Relaxed crystal structures

AlVMoO7 (P-1), relaxed in r2SCAN:
{"group": "P-1", "cell": {"a": 5.408, "b": 6.481, "c": 7.804, "alpha": 96.78, "beta": 90.07, "gamma": 101.79}, "sites": [["Al", "2i", 0.8314, 0.3127, 0.4057], ["Mo", "2i", 0.2979, 0.2125, 0.1108], ["V", "2i", 0.3101, 0.2408, 0.6626], ["O", "2i", 0.1036, 0.3786, 0.5714], ["O", "2i", 0.5921, 0.307, 0.5794], ["O", "2i", 0.0616, 0.3152, 0.2241], ["O", "2i", 0.5764, 0.2968, 0.2402], ["O", "2i", 0.7963, 0.0167, 0.3878], ["O", "2i", 0.3398, 0.3017, 0.8932], ["O", "2i", 0.2214, 0.943, 0.0955]]}

CaAl2GeO6 (C2), relaxed in r2SCAN:
{"group": "C2", "cell": {"a": 9.816, "b": 8.685, "c": 5.332, "beta": 105.46}, "sites": [["Ca", "2a", 0, 0.311, 0], ["Ca", "2b", 0, 0.684, 0.5], ["Al", "2a", 0, 0.9092, 0], ["Al", "2b", 0, 0.0861, 0.5], ["Ge", "4c", 0.2874, 0.0953, 0.9637], ["Al", "4c", 0.2845, 0.895, 0.4625], ["O", "4c", 0.1022, 0.08, 0.8747], ["O", "4c", 0.0988, 0.9133, 0.363], ["O", "4c", 0.3663, 0.2705, 0.0733], ["O", "4c", 0.3701, 0.7236, 0.5686], ["O", "4c", 0.3595, 0.0216, 0.7248], ["O", "4c", 0.3596, 0.9721, 0.2258]]}

AgAlGe2O6 (C2/c), relaxed in r2SCAN:
{"group": "C2/c", "cell": {"a": 9.873, "b": 8.868, "c": 5.456, "beta": 107.48}, "sites": [["Ag", "4e", 0, 0.2979, 0.25], ["Al", "4e", 0, 0.9093, 0.25], ["Ge", "8f", 0.2855, 0.0984, 0.2092], ["O", "8f", 0.1003, 0.071, 0.1191], ["O", "8f", 0.3557, 0.2776, 0.2652], ["O", "8f", 0.3589, -0.0037, 0.005]]}

AlGeAsO6 (P312), relaxed in r2SCAN:
{"group": "P312", "cell": {"a": 4.728, "c": 4.216}, "sites": [["Al", "1a", 0, 0, 0], ["Ge", "1d", "1/3", "2/3", 0.5], ["As", "1f", "2/3", "1/3", 0.5], ["O", "6l", 0.3465, 0.0071, 0.2607]]}

AlAsO4 (Pnma), relaxed in r2SCAN:
{"group": "Pnma", "cell": {"a": 8.772, "b": 6.131, "c": 4.719}, "sites": [["Al", "4a", 0, 0, 0], ["As", "4c", 0.1812, 0.25, 0.4694], ["O", "4c", 0.1137, 0.25, 0.8087], ["O", "4c", 0.3756, 0.25, 0.4041], ["O", "8d", 0.1218, 0.0247, 0.3075]]}

AlAsO4 (Pnma), relaxed in PBEsol:
{"group": "Pnma", "cell": {"a": 8.799, "b": 6.135, "c": 4.715}, "sites": [["Al", "4a", 0, 0, 0], ["As", "4c", 0.182, 0.25, 0.4695], ["O", "4c", 0.1131, 0.25, 0.8107], ["O", "4c", 0.377, 0.25, 0.4006], ["O", "8d", 0.1233, 0.022, 0.308]]}

SrAl2GeO6 (P-1), relaxed in r2SCAN:
{"group": "P-1", "cell": {"a": 6.688, "b": 6.689, "c": 5.41, "alpha": 102.81, "beta": 101.45, "gamma": 84.16}, "sites": [["Sr", "2i", 0.6852, 0.3092, 0.2428], ["Al", "2i", 0.0888, 0.912, 0.2609], ["Ge", "2i", 0.188, 0.3811, 0.1944], ["Al", "2i", 0.6166, 0.8202, 0.3128], ["O", "2i", 0.0228, 0.178, 0.1093], ["O", "2i", 0.8274, 0.9753, 0.3783], ["O", "2i", 0.0859, 0.6297, 0.2927], ["O", "2i", 0.3614, 0.9028, 0.2232], ["O", "2i", 0.3409, 0.3692, 0.9657], ["O", "2i", 0.6325, 0.6602, 0.5338]]}

SrAl2GeO6 (P-1), relaxed in PBEsol:
{"group": "P-1", "cell": {"a": 6.716, "b": 6.701, "c": 5.39, "alpha": 103.36, "beta": 101.83, "gamma": 83.72}, "sites": [["Sr", "2i", 0.684, 0.3104, 0.2417], ["Al", "2i", 0.0882, 0.9122, 0.2608], ["Ge", "2i", 0.1873, 0.3806, 0.1877], ["Al", "2i", 0.6171, 0.8248, 0.3228], ["O", "2i", 0.0206, 0.1784, 0.1103], ["O", "2i", 0.8278, 0.9775, 0.3757], ["O", "2i", 0.0846, 0.6308, 0.2902], ["O", "2i", 0.3613, 0.9079, 0.2299], ["O", "2i", 0.3431, 0.3684, 0.9608], ["O", "2i", 0.6312, 0.6583, 0.5367]]}

SrAl2GeO6 (P21), relaxed in r2SCAN:
{"group": "P2_1", "cell": {"a": 8.515, "b": 5.406, "c": 7.921, "beta": 90.11}, "sites": [["Sr", "2a", 0.1817, 0.82, 0.506], ["Ge", "2a", 0.1203, 0.2687, 0.2093], ["Al", "2a", 0.1044, 0.2706, 0.7834], ["Al", "2a", 0.398, 0.2957, 0.4972], ["O", "2a", 0.1355, 0.26, -0.0042], ["O", "2a", 0.0384, 0.5468, 0.2879], ["O", "2a", 0.0168, 0.5494, 0.7092], ["O", "2a", 0.2917, 0.1935, 0.315], ["O", "2a", 0.261, 0.2131, 0.6522], ["O", "2a", 0.4333, 0.6131, 0.4935]]}

SrAl2GeO6 (C2/c), relaxed in r2SCAN:
{"group": "C2/c", "cell": {"a": 9.887, "b": 8.888, "c": 5.437, "beta": 105.51}, "sites": [["Sr", "4e", 0, 0.3228, 0.25], ["Ge", "4e", 0, 0.9094, 0.25], ["Al", "8f", 0.2876, 0.0972, 0.1955], ["O", "8f", 0.0987, 0.0764, 0.1143], ["O", "8f", 0.3673, 0.2736, 0.2904], ["O", "8f", 0.3512, 0.0146, 0.9634]]}

NaAlGe2O6 (P21), relaxed in r2SCAN:
{"group": "P2_1", "cell": {"a": 8.165, "b": 5.304, "c": 7.841, "beta": 91.61}, "sites": [["Na", "2a", 0.1546, 0.82, 0.494], ["Al", "2a", 0.0915, 0.2744, 0.2236], ["Ge", "2a", 0.1274, 0.2755, 0.8], ["Ge", "2a", 0.3929, 0.2938, 0.517], ["O", "2a", 0.146, 0.2497, 0.0158], ["O", "2a", 0.0137, 0.5636, 0.2939], ["O", "2a", 0.0651, 0.5652, 0.7178], ["O", "2a", 0.2542, 0.1909, 0.364], ["O", "2a", 0.3219, 0.2061, 0.7161], ["O", "2a", 0.4214, 0.6247, 0.5032]]}

NaAlGe2O6 (R3), relaxed in r2SCAN:
{"group": "R3", "cell": {"a": 4.959, "c": 13.416}, "sites": [["Na", "3a", 0, 0, 0.362], ["Al", "3a", 0, 0, 0.638], ["Ge", "3a", 0, 0, 0.1436], ["Ge", "3a", 0, 0, 0.8393], ["O", "9b", 0.3195, -0.0087, 0.2335], ["O", "9b", 0.6887, 0.9351, 0.7431]]}
